Relaxed surfaces of Ti5Pd25Te8 (I4/m)

Miller indices refer to the conventional cell with roughly a = 8.9 Å, c = 18.6 Å. A slab's termination, or an adsorbate's site, needn't be the most stable one. Unless it was free, the lattice is the bulk crystal's, which may come from another functional.

A (001) slab (25 Pd, 8 Te and 5 Ti atoms), relaxed in RPBE:
38
Lattice="8.7233 0 0 0 8.7233 0 0 0 22.2346" pbc="T T F"
Te 5.321 1.697 7.312
Te 1.697 3.403 7.312
Te 7.026 5.321 7.312
Te 3.403 7.026 7.312
Pd 4.362 0 9.134
Pd 3.488 2.609 9.114
Pd 6.114 3.488 9.114
Pd 0 4.362 9.134
Pd 2.609 5.235 9.114
Pd 5.235 6.114 9.114
Pd 7.005 0.858 9.188
Pd 0.858 1.719 9.188
Pd 7.865 7.005 9.188
Pd 1.719 7.865 9.188
Pd 0 0 11.117
Ti 2.58 0.865 11.117
Pd 5.186 1.776 11.117
Ti 7.859 2.58 11.117
Pd 1.776 3.537 11.117
Ti 4.362 4.362 11.117
Pd 6.948 5.186 11.117
Ti 0.865 6.143 11.117
Pd 3.537 6.948 11.117
Ti 6.143 7.859 11.117
Pd 7.005 0.858 13.047
Pd 0.858 1.719 13.047
Pd 7.865 7.005 13.047
Pd 1.719 7.865 13.047
Pd 4.362 0 13.1
Pd 3.488 2.609 13.12
Pd 6.114 3.488 13.12
Pd 0 4.362 13.1
Pd 2.609 5.235 13.12
Pd 5.235 6.114 13.12
Te 5.321 1.697 14.922
Te 1.697 3.403 14.922
Te 7.026 5.321 14.922
Te 3.403 7.026 14.922

A (001) slab with H added as an adsorbate (1 H, 25 Pd, 8 Te and 5 Ti atoms), relaxed in RPBE with the first 24 atoms held:
39
Lattice="8.7233 0 0 0 8.7233 0 0 0 22.2346" pbc="T T F"
Te 5.321 1.697 6.062
Te 1.697 3.403 6.062
Te 7.026 5.321 6.062
Te 3.403 7.026 6.062
Pd 4.362 0 7.884
Pd 7.005 0.858 7.938
Pd 0.858 1.719 7.938
Pd 3.488 2.609 7.864
Pd 6.114 3.488 7.864
Pd 0 4.362 7.884
Pd 2.609 5.235 7.864
Pd 5.235 6.114 7.864
Pd 7.865 7.005 7.938
Pd 1.719 7.865 7.938
Pd 0 0 9.867
Ti 2.58 0.865 9.867
Pd 5.186 1.776 9.867
Ti 7.859 2.58 9.867
Pd 1.776 3.537 9.867
Ti 4.362 4.362 9.867
Pd 6.948 5.186 9.867
Ti 0.865 6.143 9.867
Pd 3.537 6.948 9.867
Ti 6.143 7.859 9.867
Pd 4.362 0 11.838
Pd 7 0.854 11.818
Pd 0.854 1.723 11.818
Pd 0 4.362 11.838
Pd 7.87 7 11.818
Pd 1.723 7.87 11.818
Pd 3.473 2.612 11.864
Pd 6.112 3.473 11.864
Pd 2.612 5.25 11.864
Pd 5.25 6.112 11.864
H 0 0 12.272
Te 5.274 1.699 13.683
Te 1.699 3.449 13.683
Te 7.024 5.274 13.683
Te 3.449 7.024 13.683

A (001) slab with H added as an adsorbate (1 H, 25 Pd, 8 Te and 5 Ti atoms), relaxed in RPBE with the first 24 atoms held:
39
Lattice="8.7233 0 0 0 8.7233 0 0 0 22.2346" pbc="T T F"
Te 5.321 1.697 6.062
Te 1.697 3.403 6.062
Te 7.026 5.321 6.062
Te 3.403 7.026 6.062
Pd 4.362 0 7.884
Pd 7.005 0.858 7.938
Pd 0.858 1.719 7.938
Pd 3.488 2.609 7.864
Pd 6.114 3.488 7.864
Pd 0 4.362 7.884
Pd 2.609 5.235 7.864
Pd 5.235 6.114 7.864
Pd 7.865 7.005 7.938
Pd 1.719 7.865 7.938
Pd 0 0 9.867
Ti 2.58 0.865 9.867
Pd 5.186 1.776 9.867
Ti 7.859 2.58 9.867
Pd 1.776 3.537 9.867
Ti 4.362 4.362 9.867
Pd 6.948 5.186 9.867
Ti 0.865 6.143 9.867
Pd 3.537 6.948 9.867
Ti 6.143 7.859 9.867
Pd 4.359 0.01 11.84
Pd 7.002 0.854 11.797
Pd 0.856 1.719 11.793
Pd 3.484 2.615 11.869
Pd 6.114 3.48 11.86
Pd 8.719 4.357 11.883
Pd 2.613 5.24 11.91
Pd 5.24 6.119 11.858
Pd 7.848 6.999 11.855
Pd 1.736 7.877 11.856
H 0.819 6.287 12.016
Te 5.32 1.697 13.677
Te 1.698 3.352 13.704
Te 6.956 5.271 13.71
Te 3.492 7.052 13.712
